Relaxed structures: P4/mbm Nb3B2(110) on Fm-3m Au(111)

3 cells of Nb3B2(110) on 12 of Au(111), with [1-10] along [01-1]; the film is strained by +2.1% and −0.4% in the plane and −0.3% along its normal. The learned potential PET-MAD placed the film on the substrate, for up to three pairs of terminations. DFT then relaxed up to 6 Å on each side of the interface, with the rest of the substrate held and the rest of the film rigid, and the same atoms of each slab alone.

The interface (60 Au, 36 B and 54 Nb atoms), relaxed in r2SCAN+rVV10:
150
Lattice="-4.361 -7.5535 0 8.722 -5.0357 0 0 0 38.4" pbc="T T F"
Au 4.363 -10.913 7.349
Au 0.001 -8.396 7.349
Au 2.909 -8.396 7.349
Au 5.816 -8.396 7.349
Au -1.452 -5.878 7.349
Au 1.455 -5.878 7.349
Au 4.363 -5.878 7.349
Au 7.27 -5.878 7.349
Au 0.001 -3.36 7.349
Au 2.909 -3.36 7.349
Au 5.816 -3.36 7.349
Au 1.455 -0.842 7.349
Au 2.907 -10.075 9.777
Au -1.453 -7.558 9.777
Au 1.454 -7.558 9.777
Au 4.361 -7.558 9.777
Au -2.907 -5.04 9.777
Au 0 -5.04 9.777
Au 2.907 -5.04 9.777
Au 5.815 -5.04 9.777
Au -1.454 -2.522 9.777
Au 1.454 -2.522 9.777
Au 4.361 -2.522 9.777
Au 0 -0.004 9.777
Au 1.454 -9.232 12.148
Au 4.361 -9.232 12.148
Au -2.907 -6.714 12.148
Au 0 -6.714 12.148
Au 2.907 -6.714 12.148
Au 5.815 -6.714 12.148
Au -1.454 -4.196 12.148
Au 1.454 -4.196 12.148
Au 4.361 -4.196 12.148
Au 7.268 -4.196 12.148
Au 0 -1.679 12.148
Au 2.907 -1.679 12.148
Au -2.907 -8.353 14.449
Au 4.289 -5.927 14.382
Au 5.862 -8.41 14.467
Au -1.475 -5.915 14.542
Au 1.417 -5.881 14.529
Au 7.258 -5.826 14.486
Au 0.055 -3.375 14.504
Au 2.993 -3.289 14.451
Au 1.522 -10.887 14.581
Au 4.426 -10.879 14.78
Au 0.024 -8.355 14.793
Au 2.933 -8.437 14.752
Au 1.884 -4 16.828
Au -1.025 -2.278 16.823
Au 4.903 -5.559 16.918
Au 2.337 -6.729 17.015
Au -0.65 -5.041 17.012
Au 7.44 -4.504 17
Au 4.439 -2.83 16.968
Au 5.109 -8.38 17.073
Au 1.587 -1.222 17.1
Au -0.238 -7.72 17.649
Au -3.142 -6.054 17.619
Au 2.607 -9.397 17.663
Nb 6.299 -6.476 19.087
Nb 3.372 -4.782 19.07
Nb 0.473 -3.104 19.074
Nb 3.757 -7.477 19.4
Nb 0.858 -5.799 19.368
Nb -2.044 -4.13 19.369
Nb 5.897 -3.78 19.369
Nb 3.01 -2.098 19.387
Nb 0.086 -0.41 19.377
Nb 4.107 -10.243 20.141
Nb -1.704 -6.886 20.147
Nb 1.201 -8.565 20.153
B 4.835 -5.625 20.766
B 1.926 -3.948 20.766
B -0.975 -2.273 20.77
B 2.191 -10.214 21.592
B 3.122 -8.6 21.598
B -0.717 -8.532 21.596
B -3.626 -6.853 21.59
B 0.215 -6.916 21.592
B -2.693 -5.238 21.588
Nb 5.508 -7.821 21.666
Nb 2.601 -6.14 21.665
Nb 7.07 -5.112 21.665
Nb -0.305 -4.464 21.663
Nb 4.165 -3.436 21.665
Nb 1.258 -1.756 21.663
B 4.837 -5.627 22.592
B 1.929 -3.948 22.591
B -0.977 -2.27 22.592
Nb 4.11 -10.244 23.199
Nb 1.203 -8.565 23.201
Nb -1.705 -6.886 23.2
Nb 3.739 -7.529 23.827
Nb 0.831 -5.851 23.826
Nb -2.076 -4.173 23.826
Nb 5.935 -3.726 23.827
Nb 3.028 -2.046 23.827
Nb 0.121 -0.368 23.826
Nb 6.291 -6.467 24.45
Nb 3.384 -4.788 24.45
Nb 0.476 -3.11 24.45
B 2.657 -9.403 25.086
B -0.251 -7.724 25.086
B -3.158 -6.046 25.086
Nb 3.333 -11.589 26.01
Nb 0.425 -9.911 26.01
Nb 4.886 -8.9 26.009
Nb -2.482 -8.232 26.01
Nb 1.979 -7.221 26.009
B 4.377 -6.417 26.008
Nb -0.928 -5.543 26.009
B 5.298 -4.836 26.009
B 1.469 -4.739 26.008
B 2.391 -3.158 26.009
B -1.438 -3.06 26.008
B -0.517 -1.479 26.009
B 2.656 -9.404 26.912
B -0.252 -7.725 26.912
B -3.159 -6.047 26.912
Nb 6.291 -6.467 27.572
Nb 3.384 -4.789 27.572
Nb 0.476 -3.11 27.572
Nb 3.757 -7.5 28.209
Nb 0.85 -5.821 28.209
Nb -2.058 -4.142 28.209
Nb 5.918 -3.757 28.208
Nb 3.011 -2.079 28.208
Nb 0.103 -0.4 28.208
Nb 4.112 -10.246 28.825
Nb 1.204 -8.567 28.825
Nb -1.703 -6.889 28.825
B 4.837 -5.627 29.343
B 1.93 -3.949 29.343
B -0.977 -2.27 29.343
B 2.225 -10.154 30.188
B 3.092 -8.652 30.191
B -0.682 -8.475 30.188
B 0.185 -6.974 30.191
B -3.589 -6.797 30.188
B -2.723 -5.295 30.191
Nb 5.545 -7.76 30.408
Nb 2.638 -6.082 30.408
Nb 7.036 -5.178 30.41
Nb -0.27 -4.403 30.408
Nb 4.129 -3.5 30.41
Nb 1.221 -1.821 30.41
B 4.839 -5.629 31.038
B 1.932 -3.95 31.038
B -0.976 -2.272 31.038

The strained slab of P4/mbm Nb3B2(110) alone (36 B and 54 Nb atoms), relaxed in r2SCAN+rVV10:
90
Lattice="-4.361 -7.5535 0 8.722 -5.0357 0 0 0 25.6" pbc="T T F"
Nb 6.306 -6.471 6.793
Nb 3.398 -4.792 6.793
Nb 0.491 -3.114 6.793
Nb 3.79 -7.471 7.141
Nb 0.883 -5.792 7.141
Nb -2.025 -4.114 7.141
Nb 5.914 -3.792 7.141
Nb 3.007 -2.113 7.141
Nb 0.099 -0.435 7.141
Nb 4.125 -10.248 7.935
Nb 1.217 -8.569 7.935
Nb -1.69 -6.89 7.935
B 4.852 -5.631 8.5
B 1.944 -3.953 8.5
B -0.963 -2.274 8.5
B 2.203 -10.22 9.358
B 3.14 -8.597 9.358
B -0.705 -8.541 9.358
Nb 5.527 -7.819 9.402
B -3.612 -6.863 9.358
B 0.232 -6.918 9.358
Nb 2.62 -6.14 9.402
B -2.675 -5.24 9.358
Nb 7.084 -5.123 9.403
Nb -0.288 -4.462 9.402
Nb 4.176 -3.444 9.403
Nb 1.269 -1.766 9.403
B 4.852 -5.632 10.342
B 1.944 -3.953 10.342
B -0.963 -2.274 10.342
Nb 4.125 -10.248 10.96
Nb 1.217 -8.569 10.96
Nb -1.69 -6.89 10.96
Nb 3.754 -7.532 11.579
Nb 0.847 -5.854 11.579
Nb -2.06 -4.175 11.579
Nb 5.949 -3.731 11.579
Nb 3.042 -2.052 11.579
Nb 0.134 -0.374 11.579
Nb 6.306 -6.471 12.203
Nb 3.398 -4.793 12.203
Nb 0.491 -3.114 12.203
B 2.671 -9.407 12.839
B -0.236 -7.729 12.839
B -3.143 -6.05 12.839
Nb 3.347 -11.593 13.762
Nb 0.44 -9.915 13.762
Nb 4.901 -8.904 13.762
Nb -2.467 -8.236 13.762
Nb 1.994 -7.225 13.762
B 4.391 -6.421 13.761
Nb -0.914 -5.547 13.762
B 5.313 -4.841 13.761
B 1.484 -4.743 13.761
B 2.405 -3.162 13.761
B -1.423 -3.064 13.761
B -0.502 -1.483 13.761
B 2.67 -9.408 14.665
B -0.237 -7.729 14.665
B -3.145 -6.051 14.665
Nb 6.306 -6.472 15.325
Nb 3.398 -4.793 15.325
Nb 0.491 -3.114 15.325
Nb 3.772 -7.504 15.962
Nb 0.864 -5.825 15.962
Nb -2.043 -4.147 15.962
Nb 5.933 -3.762 15.961
Nb 3.025 -2.083 15.961
Nb 0.118 -0.405 15.961
Nb 4.126 -10.25 16.578
Nb 1.219 -8.571 16.578
Nb -1.689 -6.893 16.578
B 4.852 -5.631 17.095
B 1.945 -3.953 17.095
B -0.963 -2.274 17.095
B 2.24 -10.158 17.941
B 3.107 -8.657 17.944
B -0.667 -8.479 17.941
B 0.199 -6.978 17.944
B -3.575 -6.801 17.941
B -2.708 -5.3 17.944
Nb 5.56 -7.764 18.16
Nb 2.652 -6.086 18.16
Nb 7.051 -5.182 18.163
Nb -0.255 -4.407 18.16
Nb 4.143 -3.504 18.163
Nb 1.236 -1.825 18.163
B 4.854 -5.633 18.791
B 1.946 -3.954 18.791
B -0.961 -2.276 18.791

The interface (60 Au, 36 B and 54 Nb atoms), relaxed in r2SCAN+rVV10:
150
Lattice="-4.361 -7.5535 0 8.722 -5.0357 0 0 0 38.4" pbc="T T F"
Au 4.363 -10.913 7.083
Au 0.001 -8.396 7.083
Au 2.909 -8.396 7.083
Au 5.816 -8.396 7.083
Au -1.452 -5.878 7.083
Au 1.455 -5.878 7.083
Au 4.363 -5.878 7.083
Au 7.27 -5.878 7.083
Au 0.001 -3.36 7.083
Au 2.909 -3.36 7.083
Au 5.816 -3.36 7.083
Au 1.455 -0.842 7.083
Au 2.907 -10.075 9.511
Au -1.453 -7.558 9.511
Au 1.454 -7.558 9.511
Au 4.361 -7.558 9.511
Au -2.907 -5.04 9.511
Au 0 -5.04 9.511
Au 2.907 -5.04 9.511
Au 5.815 -5.04 9.511
Au -1.454 -2.522 9.511
Au 1.454 -2.522 9.511
Au 4.361 -2.522 9.511
Au 0 -0.004 9.511
Au 1.454 -9.232 11.882
Au 4.361 -9.232 11.882
Au -2.907 -6.714 11.882
Au 0 -6.714 11.882
Au 2.907 -6.714 11.882
Au 5.815 -6.714 11.882
Au -1.454 -4.196 11.882
Au 1.454 -4.196 11.882
Au 4.361 -4.196 11.882
Au 7.268 -4.196 11.882
Au 0 -1.679 11.882
Au 2.907 -1.679 11.882
Au -1.545 -5.992 14.128
Au 4.311 -10.908 14.218
Au 2.917 -8.409 14.16
Au 0.058 -3.275 14.165
Au -0.007 -8.419 14.251
Au 5.918 -8.365 14.262
Au 4.413 -5.92 14.287
Au 1.43 -5.814 14.259
Au 2.916 -3.298 14.287
Au 7.229 -5.799 14.357
Au 5.72 -3.349 14.39
Au 1.441 -0.862 14.662
Au -0.535 -4.856 16.338
Au 4.373 -8.827 16.482
Au 1.663 -7.57 16.454
Au 3.095 -4.981 16.534
Au -2.96 -6.262 16.638
Au -0.481 -2.108 16.628
Au 2.894 -11.413 16.662
Au -0.986 -8.217 16.927
Au 4.84 -3.022 17.55
Au 6.004 -5.94 18.047
Au 2.033 -2.726 18.019
Nb -2.132 -3.811 18.347
Nb 3.548 -7.122 18.381
Nb 0.958 -5.484 18.42
Au 0.082 -0.257 18.504
Nb 4.051 -9.95 19.075
Nb 1.081 -8.309 19.148
Nb -1.685 -6.573 19.12
B 4.718 -5.385 19.814
B -1.027 -2.013 19.788
B 1.807 -3.772 19.866
B 3.065 -8.306 20.51
B -2.745 -4.919 20.488
Nb 4.093 -3.176 20.495
B 2.161 -9.872 20.586
B -0.734 -8.174 20.62
Nb 5.449 -7.524 20.564
B 0.179 -6.603 20.561
B -3.631 -6.507 20.57
Nb 2.549 -5.875 20.621
Nb 6.962 -4.814 20.599
Nb -0.383 -4.163 20.6
Nb 1.229 -1.524 20.616
B -1.009 -1.926 21.549
B 4.797 -5.297 21.563
B 1.897 -3.631 21.58
Nb 4.065 -9.924 22.133
Nb 1.166 -8.252 22.162
Nb -1.744 -6.567 22.15
Nb 5.884 -3.413 22.735
Nb 2.995 -1.743 22.739
Nb 0.071 -0.055 22.73
Nb 3.707 -7.213 22.769
Nb 0.791 -5.526 22.781
Nb -2.115 -3.845 22.756
Nb 6.251 -6.148 23.392
Nb 3.352 -4.469 23.398
Nb 0.436 -2.787 23.399
B 2.618 -9.094 24.027
B -0.297 -7.415 24.03
B -3.204 -5.736 24.025
Nb 3.295 -11.269 24.946
Nb 0.388 -9.59 24.946
Nb 4.849 -8.579 24.946
Nb -2.519 -7.912 24.946
Nb 1.942 -6.901 24.946
B 4.339 -6.097 24.945
Nb -0.966 -5.222 24.946
B 5.261 -4.516 24.945
B 1.432 -4.418 24.945
B 2.353 -2.838 24.945
B -1.475 -2.74 24.945
B -0.554 -1.159 24.945
B 2.619 -9.084 25.87
B -0.288 -7.405 25.87
B -3.195 -5.727 25.87
Nb 6.259 -6.137 26.487
Nb 3.352 -4.458 26.487
Nb 0.445 -2.78 26.487
Nb 3.707 -7.2 27.09
Nb 0.8 -5.522 27.09
Nb -2.107 -3.843 27.09
Nb 5.889 -3.423 27.167
Nb 2.981 -1.744 27.167
Nb 0.074 -0.066 27.167
Nb 4.076 -9.919 27.736
Nb 1.169 -8.24 27.736
Nb -1.738 -6.562 27.736
B 4.811 -5.288 28.306
B 1.904 -3.61 28.306
B -1.003 -1.931 28.306
Nb 5.463 -7.52 29.222
Nb 2.555 -5.842 29.222
Nb -0.352 -4.163 29.222
B 2.172 -9.859 29.294
B 3.087 -8.277 29.287
B -0.735 -8.18 29.294
B 0.179 -6.599 29.287
B -3.642 -6.502 29.294
B -2.728 -4.92 29.287
Nb 6.978 -4.894 29.364
Nb 4.07 -3.216 29.364
Nb 1.163 -1.537 29.364
B 4.751 -5.39 30.032
B 1.844 -3.712 30.032
B -1.064 -2.033 30.032
Nb 4.118 -9.85 30.705
Nb 1.21 -8.171 30.705
Nb -1.697 -6.493 30.705
Nb 3.726 -7.182 31.338
Nb 0.818 -5.504 31.338
Nb -2.089 -3.825 31.338

The strained slab of P4/mbm Nb3B2(110) alone (36 B and 54 Nb atoms), relaxed in r2SCAN+rVV10:
90
Lattice="-4.361 -7.5535 0 8.722 -5.0357 0 0 0 25.92" pbc="T T F"
Nb 3.675 -7.24 6.501
Nb 0.768 -5.561 6.501
Nb -2.139 -3.882 6.501
Nb 4.106 -9.851 7.164
Nb 1.198 -8.172 7.164
Nb -1.709 -6.494 7.164
B 4.728 -5.416 7.882
B 1.821 -3.738 7.882
B -1.087 -2.059 7.882
Nb 6.957 -4.912 8.544
Nb 4.05 -3.234 8.544
Nb 1.142 -1.555 8.544
B 2.148 -9.885 8.55
B 3.067 -8.293 8.583
B -0.76 -8.206 8.55
Nb 5.442 -7.536 8.636
B 0.159 -6.614 8.583
B -3.667 -6.528 8.55
Nb 2.535 -5.857 8.636
B -2.748 -4.936 8.583
Nb -0.372 -4.179 8.636
B 4.779 -5.327 9.616
B 1.872 -3.649 9.616
B -1.036 -1.97 9.616
Nb 4.05 -9.948 10.165
Nb 1.142 -8.269 10.165
Nb -1.765 -6.591 10.165
Nb 5.875 -3.43 10.721
Nb 2.967 -1.751 10.721
Nb 0.06 -0.073 10.721
Nb 3.682 -7.227 10.799
Nb 0.775 -5.548 10.799
Nb -2.133 -3.87 10.799
Nb 6.242 -6.15 11.416
Nb 3.335 -4.471 11.416
Nb 0.427 -2.793 11.416
B 2.593 -9.114 12.04
B -0.315 -7.435 12.04
B -3.222 -5.757 12.04
Nb 3.28 -11.28 12.96
Nb 0.372 -9.602 12.96
Nb 4.834 -8.591 12.96
Nb -2.535 -7.923 12.96
Nb 1.926 -6.912 12.96
B 4.324 -6.108 12.959
Nb -0.981 -5.233 12.96
B 5.245 -4.527 12.959
B 1.416 -4.43 12.959
B -1.491 -2.751 12.959
B 2.338 -2.849 12.959
B -0.569 -1.17 12.959
B 2.604 -9.095 13.884
B -0.304 -7.417 13.884
B -3.211 -5.738 13.884
Nb 6.244 -6.148 14.501
Nb 3.336 -4.47 14.501
Nb 0.429 -2.791 14.501
Nb 3.692 -7.211 15.104
Nb 0.784 -5.533 15.104
Nb -2.123 -3.854 15.104
Nb 5.873 -3.434 15.181
Nb 2.966 -1.755 15.181
Nb 0.059 -0.077 15.181
Nb 4.061 -9.93 15.75
Nb 1.153 -8.251 15.75
Nb -1.754 -6.573 15.75
B 4.796 -5.3 16.32
B 1.889 -3.621 16.32
B -1.019 -1.943 16.32
Nb 5.447 -7.532 17.236
Nb 2.54 -5.853 17.236
Nb -0.368 -4.174 17.236
B 2.157 -9.87 17.308
B 3.071 -8.288 17.301
B -0.751 -8.191 17.308
B 0.164 -6.61 17.301
B -3.658 -6.513 17.308
B -2.744 -4.931 17.301
Nb 6.962 -4.906 17.378
Nb 4.055 -3.227 17.378
Nb 1.147 -1.548 17.378
B 4.736 -5.402 18.046
B 1.828 -3.723 18.046
B -1.079 -2.045 18.046
Nb 4.102 -9.861 18.719
Nb 1.195 -8.183 18.719
Nb -1.713 -6.504 18.719
Nb 3.71 -7.193 19.353
Nb 0.803 -5.515 19.353
Nb -2.105 -3.836 19.353

The interface (60 Au, 36 B and 54 Nb atoms), relaxed in r2SCAN+rVV10:
150
Lattice="-4.361 -7.5535 0 8.722 -5.0357 0 0 0 38.4" pbc="T T F"
Au 4.363 -10.913 7.573
Au 0.001 -8.396 7.573
Au 2.909 -8.396 7.573
Au 5.816 -8.396 7.573
Au -1.452 -5.878 7.573
Au 1.455 -5.878 7.573
Au 4.363 -5.878 7.573
Au 7.27 -5.878 7.573
Au 0.001 -3.36 7.573
Au 2.909 -3.36 7.573
Au 5.816 -3.36 7.573
Au 1.455 -0.842 7.573
Au 2.907 -10.075 10.001
Au -1.453 -7.558 10.001
Au 1.454 -7.558 10.001
Au 4.361 -7.558 10.001
Au -2.907 -5.04 10.001
Au 0 -5.04 10.001
Au 2.907 -5.04 10.001
Au 5.815 -5.04 10.001
Au -1.454 -2.522 10.001
Au 1.454 -2.522 10.001
Au 4.361 -2.522 10.001
Au 0 -0.004 10.001
Au 1.454 -9.232 12.372
Au 4.361 -9.232 12.372
Au -2.907 -6.714 12.372
Au 0 -6.714 12.372
Au 2.907 -6.714 12.372
Au 5.815 -6.714 12.372
Au -1.454 -4.196 12.372
Au 1.454 -4.196 12.372
Au 4.361 -4.196 12.372
Au 7.268 -4.196 12.372
Au 0 -1.679 12.372
Au 2.907 -1.679 12.372
Au 7.381 -6.037 14.636
Au 4.372 -5.822 14.646
Au 1.42 -10.714 14.657
Au 1.388 -5.989 14.691
Au 0.061 -3.498 14.716
Au 4.258 -10.987 14.827
Au 5.765 -8.499 14.75
Au 2.943 -8.378 14.807
Au -1.573 -5.943 14.78
Au 2.919 -3.327 14.778
Au 1.47 -0.86 14.902
Au -0.05 -8.35 15.076
Au 6.106 -4.881 16.691
Au 2.66 -5.163 16.954
Au -1.36 -2.738 16.951
Au 4.612 -7.176 17.052
Au -0.234 -5.401 17.092
Au 1.474 -2.582 17.212
Au 5.263 -9.997 17.253
Au 1.837 -8.075 17.332
Au 4.391 -2.813 17.321
Au 0.061 -0.099 17.349
Au -1.377 -7.81 17.589
Au 2.729 -10.523 18.353
B 0.567 -4.143 18.723
B 6.269 -7.542 18.788
B 3.473 -5.927 18.788
Nb 1.224 -6.342 19.491
Nb 5.621 -5.419 19.514
Nb -1.694 -4.647 19.489
Nb 2.763 -3.732 19.527
Nb -0.178 -2.024 19.516
B 3.821 -12.132 19.588
B 4.697 -10.584 19.6
B 0.739 -10.363 19.579
B 1.636 -8.826 19.591
B -2.078 -8.706 19.64
Nb 4.095 -8.084 19.59
B -1.216 -7.205 19.696
B 6.334 -7.564 20.503
B 3.418 -5.894 20.504
B 0.53 -4.182 20.461
Nb -0.189 -8.81 21.093
Nb -3.102 -7.118 21.096
Nb 2.708 -10.492 21.156
Nb 5.262 -9.437 21.704
Nb 2.339 -7.755 21.702
Nb -0.548 -6.056 21.685
Nb 7.415 -5.664 21.671
Nb 4.531 -4.002 21.676
Nb 1.612 -2.316 21.678
Nb 4.885 -6.716 22.317
Nb 1.985 -5.032 22.314
Nb -0.926 -3.347 22.312
B 4.155 -11.329 22.972
B 1.257 -9.658 22.971
B -1.65 -7.969 22.974
Nb 3.486 -9.145 23.894
B 5.884 -8.346 23.885
Nb 0.578 -7.464 23.886
B 6.805 -6.752 23.879
B 2.975 -6.669 23.885
Nb -2.326 -5.785 23.887
B 3.895 -5.074 23.88
B 0.069 -4.987 23.878
Nb 6.291 -4.286 23.888
B 0.99 -3.393 23.879
Nb 3.385 -2.601 23.883
Nb 0.48 -0.923 23.882
B 4.162 -11.329 24.81
B 1.255 -9.65 24.81
B -1.652 -7.971 24.81
Nb 4.889 -6.713 25.445
Nb 1.982 -5.034 25.445
Nb -0.926 -3.355 25.445
Nb 5.251 -9.444 26.058
Nb 2.344 -7.766 26.058
Nb -0.564 -6.087 26.058
Nb 7.435 -5.66 26.058
Nb 4.528 -3.982 26.058
Nb 1.621 -2.303 26.058
Nb 2.709 -10.49 26.68
Nb -0.198 -8.811 26.68
Nb -3.106 -7.132 26.68
B 6.343 -7.551 27.298
B 3.436 -5.873 27.298
B 0.529 -4.194 27.298
Nb 4.114 -8.059 28.219
Nb 1.207 -6.38 28.219
Nb 5.668 -5.367 28.216
Nb -1.701 -4.702 28.219
Nb 2.76 -3.689 28.216
Nb -0.147 -2.01 28.216
B 3.696 -12.137 28.267
B 0.789 -10.458 28.267
B 4.629 -10.522 28.266
B -2.118 -8.78 28.267
B 1.722 -8.844 28.266
B -1.186 -7.165 28.266
B 6.344 -7.552 29.136
B 3.436 -5.873 29.136
B 0.529 -4.195 29.136
Nb 2.709 -10.489 29.682
Nb -0.198 -8.811 29.682
Nb -3.105 -7.132 29.682
Nb 5.269 -9.415 30.495
Nb 2.362 -7.737 30.495
Nb -0.546 -6.058 30.495
Nb 7.423 -5.681 30.493
Nb 4.516 -4.002 30.493
Nb 1.609 -2.323 30.493
Nb 4.893 -6.711 30.84
Nb 1.986 -5.033 30.84
Nb -0.922 -3.354 30.84

The strained slab of P4/mbm Nb3B2(110) alone (36 B and 54 Nb atoms), relaxed in r2SCAN+rVV10:
90
Lattice="-4.361 -7.5535 0 8.722 -5.0357 0 0 0 25.6" pbc="T T F"
B 6.343 -7.571 6.789
B 3.436 -5.892 6.789
B 0.529 -4.214 6.789
Nb 4.152 -8.009 7.462
Nb 1.245 -6.33 7.462
Nb 5.627 -5.454 7.461
Nb -1.663 -4.652 7.462
Nb 2.72 -3.775 7.461
Nb -0.188 -2.097 7.461
B 3.736 -12.086 7.656
B 4.589 -10.609 7.656
B 0.829 -10.407 7.656
B 1.682 -8.93 7.656
B -2.078 -8.729 7.656
B -1.226 -7.252 7.656
B 6.343 -7.571 8.516
B 3.436 -5.892 8.516
B 0.528 -4.213 8.516
Nb 2.709 -10.508 8.981
Nb -0.198 -8.83 8.981
Nb -3.106 -7.151 8.981
Nb 5.258 -9.45 9.631
Nb 2.351 -7.771 9.631
Nb -0.556 -6.093 9.631
Nb 7.428 -5.692 9.631
Nb 4.521 -4.013 9.631
Nb 1.613 -2.335 9.632
Nb 4.889 -6.731 10.282
Nb 1.982 -5.053 10.282
Nb -0.925 -3.374 10.282
B 4.163 -11.347 10.935
B 1.255 -9.669 10.935
B -1.652 -7.99 10.935
Nb 3.487 -9.161 11.824
B 5.881 -8.372 11.831
Nb 0.579 -7.482 11.824
B 6.805 -6.77 11.83
B 2.973 -6.693 11.83
Nb -2.328 -5.804 11.824
B 3.898 -5.091 11.831
B 0.066 -5.015 11.831
Nb 6.292 -4.302 11.824
B 0.991 -3.413 11.831
Nb 3.385 -2.624 11.824
Nb 0.477 -0.945 11.824
B 4.163 -11.347 12.758
B 1.255 -9.669 12.758
B -1.652 -7.99 12.758
Nb 4.889 -6.731 13.392
Nb 1.982 -5.053 13.392
Nb -0.926 -3.374 13.392
Nb 5.251 -9.463 14.006
Nb 2.344 -7.785 14.006
Nb -0.563 -6.106 14.006
Nb 7.436 -5.679 14.006
Nb 4.528 -4 14.006
Nb 1.621 -2.322 14.006
Nb 2.709 -10.508 14.627
Nb -0.198 -8.83 14.627
Nb -3.105 -7.151 14.627
B 6.344 -7.57 15.246
B 3.436 -5.892 15.246
B 0.529 -4.213 15.246
B 3.697 -12.155 16.215
B 0.789 -10.477 16.215
B 4.629 -10.541 16.213
B 1.722 -8.862 16.213
B -2.118 -8.798 16.215
Nb 4.114 -8.078 16.166
B -1.185 -7.184 16.213
Nb 1.207 -6.399 16.166
Nb 5.668 -5.386 16.164
Nb -1.7 -4.72 16.166
Nb 2.761 -3.707 16.164
Nb -0.147 -2.029 16.164
B 6.344 -7.571 17.084
B 3.437 -5.892 17.084
B 0.529 -4.214 17.084
Nb 2.71 -10.508 17.63
Nb -0.198 -8.83 17.63
Nb -3.105 -7.151 17.63
Nb 5.269 -9.434 18.442
Nb 2.362 -7.756 18.442
Nb -0.545 -6.077 18.442
Nb 7.424 -5.699 18.441
Nb 4.516 -4.021 18.441
Nb 1.609 -2.342 18.441
Nb 4.894 -6.73 18.787
Nb 1.986 -5.052 18.787
Nb -0.921 -3.373 18.787
